Relaxed structures: P63/mcm Ti5Si3(0001) on Fm-3m Ir(111)

1 cell of Ti5Si3(0001) on 7 of Ir(111), with [2-1-10] along [2-31]; the film is strained by −3.6% and −3.6% in the plane and +1.7% along its normal. The learned potential PET-MAD placed the film on the substrate, for up to three pairs of terminations. DFT then relaxed up to 6 Å on each side of the interface, with the rest of the substrate held and the rest of the film rigid, and the same atoms of each slab alone.

The strained slab of P63/mcm Ti5Si3(0001) alone (15 Si and 25 Ti atoms), relaxed in r2SCAN+rVV10:
40
Lattice="-1.355 7.0409 0 -5.4201 -4.694 0 0 0 26.88" pbc="T T F"
Ti -2.7 1.559 6.956
Si -4.092 -0.167 8.113
Si -0.504 1.214 8.103
Si -3.494 3.633 8.105
Ti -1.659 -0.97 8.447
Ti -5.403 1.929 8.451
Ti -1.026 3.725 8.45
Ti -4.054 -2.356 9.397
Ti -2.696 1.562 9.525
Ti -5.079 0.204 10.844
Ti -0.333 0.178 10.843
Ti -2.684 4.299 10.843
Si -2.669 -0.659 10.856
Si -4.635 2.644 10.859
Si -0.79 2.697 10.86
Ti -4.053 -2.351 12.147
Ti -2.697 1.56 12.133
Ti -1.664 -0.991 13.445
Si -4.093 -0.147 13.443
Si -0.522 1.207 13.445
Ti -5.425 1.939 13.444
Si -3.479 3.621 13.444
Ti -1.006 3.733 13.443
Ti -4.053 -2.35 14.734
Ti -2.7 1.559 14.738
Si -2.67 -0.656 16.017
Ti -5.088 0.203 16.035
Ti -0.328 0.168 16.035
Si -4.633 2.644 16.012
Si -0.794 2.693 16.013
Ti -2.679 4.307 16.036
Ti -2.7 1.562 17.329
Ti -4.056 -2.351 17.45
Ti -1.622 -0.985 18.437
Ti -5.441 1.902 18.435
Ti -1.033 3.769 18.435
Si -4.059 -0.16 18.72
Si -0.531 1.244 18.721
Si -3.509 3.601 18.721
Ti -2.702 1.564 19.901

The interface (42 Ir, 15 Si and 25 Ti atoms), relaxed in r2SCAN+rVV10:
82
Lattice="-1.355 7.0409 0 -5.4201 -4.694 0 0 0 38.4" pbc="T T F"
Ir -5.416 -1.566 6.842
Ir -2.706 -1.566 6.842
Ir -4.061 0.781 6.842
Ir -1.351 0.781 6.842
Ir -5.416 3.128 6.842
Ir -2.706 3.128 6.842
Ir -1.351 5.475 6.842
Ir -5.417 -3.131 9.006
Ir -4.062 -0.784 9.006
Ir -1.352 -0.784 9.006
Ir -5.417 1.563 9.006
Ir -2.707 1.563 9.006
Ir -4.062 3.91 9.006
Ir -1.352 3.91 9.006
Ir -4.065 -2.347 11.207
Ir -5.42 0 11.207
Ir -2.71 0 11.207
Ir 0 0 11.207
Ir -4.065 2.347 11.207
Ir -1.355 2.347 11.207
Ir -2.71 4.694 11.207
Ir -5.409 -1.563 13.428
Ir -2.712 -1.571 13.43
Ir -4.067 0.781 13.424
Ir -1.35 0.782 13.426
Ir -5.422 3.138 13.429
Ir -2.709 3.135 13.425
Ir -1.352 5.477 13.442
Ir -5.411 -3.119 15.647
Ir -4.056 -0.798 15.649
Ir -1.371 -0.801 15.618
Ir -5.423 1.588 15.62
Ir -2.708 1.562 15.598
Ir -4.079 3.911 15.649
Ir -1.33 3.901 15.623
Ir -2.72 0.017 17.841
Ir -4.042 2.339 17.843
Ir -1.367 2.325 17.842
Ir -5.425 0.036 17.872
Ir -0.029 -0.025 17.873
Ir -2.678 4.677 17.872
Ir -4.064 -2.346 18.672
Si -4.08 -0.15 19.866
Si -0.539 1.233 19.867
Si -3.511 3.608 19.868
Ti -1.667 -0.996 20.056
Ti -5.449 1.94 20.056
Ti -1.015 3.745 20.052
Ti -2.709 1.564 21.049
Ti -4.066 -2.348 21.186
Si -2.671 -0.627 22.514
Ti -5.101 0.191 22.462
Ti -0.326 0.185 22.465
Si -4.628 2.625 22.514
Si -0.834 2.696 22.512
Ti -2.707 4.321 22.462
Ti -4.067 -2.348 23.788
Ti -2.71 1.564 23.774
Ti -1.677 -0.986 25.089
Si -4.106 -0.142 25.088
Si -0.535 1.212 25.089
Ti -5.438 1.944 25.088
Si -3.492 3.625 25.088
Ti -1.02 3.737 25.088
Ti -4.066 -2.345 26.383
Ti -2.712 1.564 26.383
Si -2.675 -0.638 27.649
Si -4.637 2.635 27.647
Si -0.822 2.696 27.647
Ti -5.104 0.202 27.689
Ti -0.335 0.172 27.687
Ti -2.693 4.318 27.687
Ti -4.066 -2.346 29.011
Ti -2.712 1.565 29.011
Ti -1.66 -0.989 30.103
Ti -5.449 1.934 30.103
Ti -1.024 3.755 30.104
Si -4.082 -0.15 30.378
Si -0.542 1.239 30.376
Si -3.512 3.611 30.379
Ti -4.07 -2.347 31.605
Ti -2.715 1.568 31.605

The strained slab of P63/mcm Ti5Si3(0001) alone (15 Si and 25 Ti atoms), relaxed in r2SCAN+rVV10:
40
Lattice="-1.355 7.0409 0 -5.4201 -4.694 0 0 0 25.6" pbc="T T F"
Si -4.125 -0.133 6.881
Si -0.527 1.188 6.872
Si -3.47 3.644 6.871
Ti -1.676 -0.981 7.118
Ti -5.429 1.948 7.122
Ti -1.017 3.733 7.122
Ti -4.062 -2.349 8.071
Ti -2.705 1.569 8.071
Si -2.681 -0.633 9.516
Ti -5.098 0.204 9.549
Ti -0.333 0.179 9.546
Si -4.626 2.642 9.521
Si -0.815 2.69 9.521
Ti -2.693 4.317 9.546
Ti -4.062 -2.345 10.815
Ti -2.707 1.565 10.815
Ti -1.673 -0.985 12.119
Si -4.102 -0.141 12.118
Si -0.531 1.213 12.119
Ti -5.434 1.945 12.118
Si -3.488 3.627 12.118
Ti -1.015 3.739 12.118
Ti -4.062 -2.344 13.413
Ti -2.708 1.565 13.413
Si -2.671 -0.636 14.679
Ti -5.1 0.203 14.719
Ti -0.331 0.173 14.717
Si -4.633 2.637 14.677
Si -0.818 2.697 14.677
Ti -2.689 4.319 14.717
Ti -4.062 -2.344 16.04
Ti -2.708 1.566 16.041
Ti -1.656 -0.988 17.133
Ti -5.445 1.935 17.133
Ti -1.02 3.757 17.134
Si -4.078 -0.149 17.408
Si -0.538 1.24 17.406
Si -3.508 3.613 17.409
Ti -4.065 -2.345 18.635
Ti -2.71 1.569 18.635

The interface (42 Ir, 15 Si and 25 Ti atoms), relaxed in r2SCAN+rVV10:
82
Lattice="-1.355 7.0409 0 -5.4201 -4.694 0 0 0 38.4" pbc="T T F"
Ir -5.416 -1.566 7.04
Ir -2.706 -1.566 7.04
Ir -4.061 0.781 7.04
Ir -1.351 0.781 7.04
Ir -5.416 3.128 7.04
Ir -2.706 3.128 7.04
Ir -1.351 5.475 7.04
Ir -5.417 -3.131 9.205
Ir -4.062 -0.784 9.205
Ir -1.352 -0.784 9.205
Ir -5.417 1.563 9.205
Ir -2.707 1.563 9.205
Ir -4.062 3.91 9.205
Ir -1.352 3.91 9.205
Ir -4.065 -2.347 11.406
Ir -5.42 0 11.406
Ir -2.71 0 11.406
Ir 0 0 11.406
Ir -4.065 2.347 11.406
Ir -1.355 2.347 11.406
Ir -2.71 4.694 11.406
Ir -2.722 -1.58 13.619
Ir -5.427 -1.548 13.628
Ir -4.047 0.779 13.622
Ir -1.362 0.787 13.624
Ir -5.415 3.138 13.627
Ir -2.707 3.134 13.64
Ir -1.349 5.468 13.624
Ir -5.387 -3.056 15.787
Ir -1.444 -0.807 15.763
Ir -5.37 1.499 15.779
Ir -2.738 1.586 15.845
Ir -4.035 3.915 15.858
Ir -1.363 3.872 15.903
Ir -4.07 -0.783 15.976
Ir -0.028 -0.008 17.648
Ir -3.961 -2.73 18.101
Ir -5.688 0.147 18.096
Ir -2.453 0.257 18.066
Ir -1.131 2.494 18.91
Ir -2.852 4.796 18.876
Ir -3.944 2.171 18.951
Ti -4.011 -0.8 19.615
Ti -6.691 2.365 19.875
Ti -2.307 1.379 21.014
Ti -4.34 3.726 21.028
Ti -1.298 4.306 20.989
Si -5.383 -2.467 21.088
Si -1.845 -1.12 21.06
Si -4.776 1.257 21.078
Ti -3.996 -0.776 22.329
Ti -6.713 2.347 22.357
Si -3.965 -2.975 23.64
Si -5.928 0.283 23.632
Si -2.119 0.358 23.64
Ti -3.986 1.978 23.65
Ti -2.981 4.872 23.643
Ti -0.98 2.554 23.65
Ti -4.004 -0.776 24.936
Ti -6.714 2.348 24.933
Si -5.399 -2.485 26.224
Si -1.828 -1.131 26.226
Si -4.785 1.283 26.225
Ti -2.313 1.394 26.224
Ti -4.325 3.712 26.226
Ti -1.311 4.295 26.225
Ti -4.005 -0.779 27.522
Ti -6.713 2.353 27.522
Si -3.975 -2.977 28.826
Si -5.925 0.297 28.825
Si -2.114 0.348 28.823
Ti -3.986 1.977 28.789
Ti -0.981 2.555 28.791
Ti -2.983 4.869 28.789
Ti -4.003 -0.777 30.23
Ti -6.716 2.352 30.229
Ti -2.322 1.44 31.254
Ti -4.277 3.699 31.253
Ti -1.344 4.266 31.255
Si -5.398 -2.485 31.373
Si -1.829 -1.131 31.377
Si -4.785 1.286 31.375

The strained slab of P63/mcm Ti5Si3(0001) alone (15 Si and 25 Ti atoms), relaxed in r2SCAN+rVV10:
40
Lattice="-1.355 7.0409 0 -5.4201 -4.694 0 0 0 25.6" pbc="T T F"
Ti -4.004 -0.78 6.944
Ti -6.71 2.355 6.945
Si -5.378 -2.491 8.16
Si -1.83 -1.114 8.152
Si -4.797 1.273 8.154
Ti -2.313 1.394 8.484
Ti -4.317 3.713 8.484
Ti -1.308 4.296 8.483
Ti -4.001 -0.776 9.544
Ti -6.713 2.351 9.544
Si -3.963 -2.982 10.91
Si -5.932 0.29 10.91
Si -2.114 0.36 10.911
Ti -3.992 1.97 10.905
Ti -0.97 2.553 10.905
Ti -2.984 4.88 10.905
Ti -4.003 -0.777 12.186
Ti -6.713 2.351 12.187
Si -5.398 -2.484 13.486
Si -1.827 -1.13 13.487
Si -4.784 1.284 13.486
Ti -2.312 1.395 13.486
Ti -4.324 3.713 13.487
Ti -1.31 4.296 13.486
Ti -4.004 -0.778 14.784
Ti -6.712 2.353 14.784
Ti -3.985 1.978 16.05
Ti -2.982 4.87 16.05
Si -3.974 -2.976 16.088
Si -5.924 0.298 16.086
Si -2.113 0.349 16.084
Ti -0.98 2.556 16.052
Ti -4.002 -0.776 17.491
Ti -6.715 2.353 17.49
Ti -2.321 1.441 18.515
Ti -4.276 3.7 18.514
Ti -1.343 4.267 18.517
Si -5.397 -2.484 18.634
Si -1.827 -1.13 18.638
Si -4.784 1.287 18.636
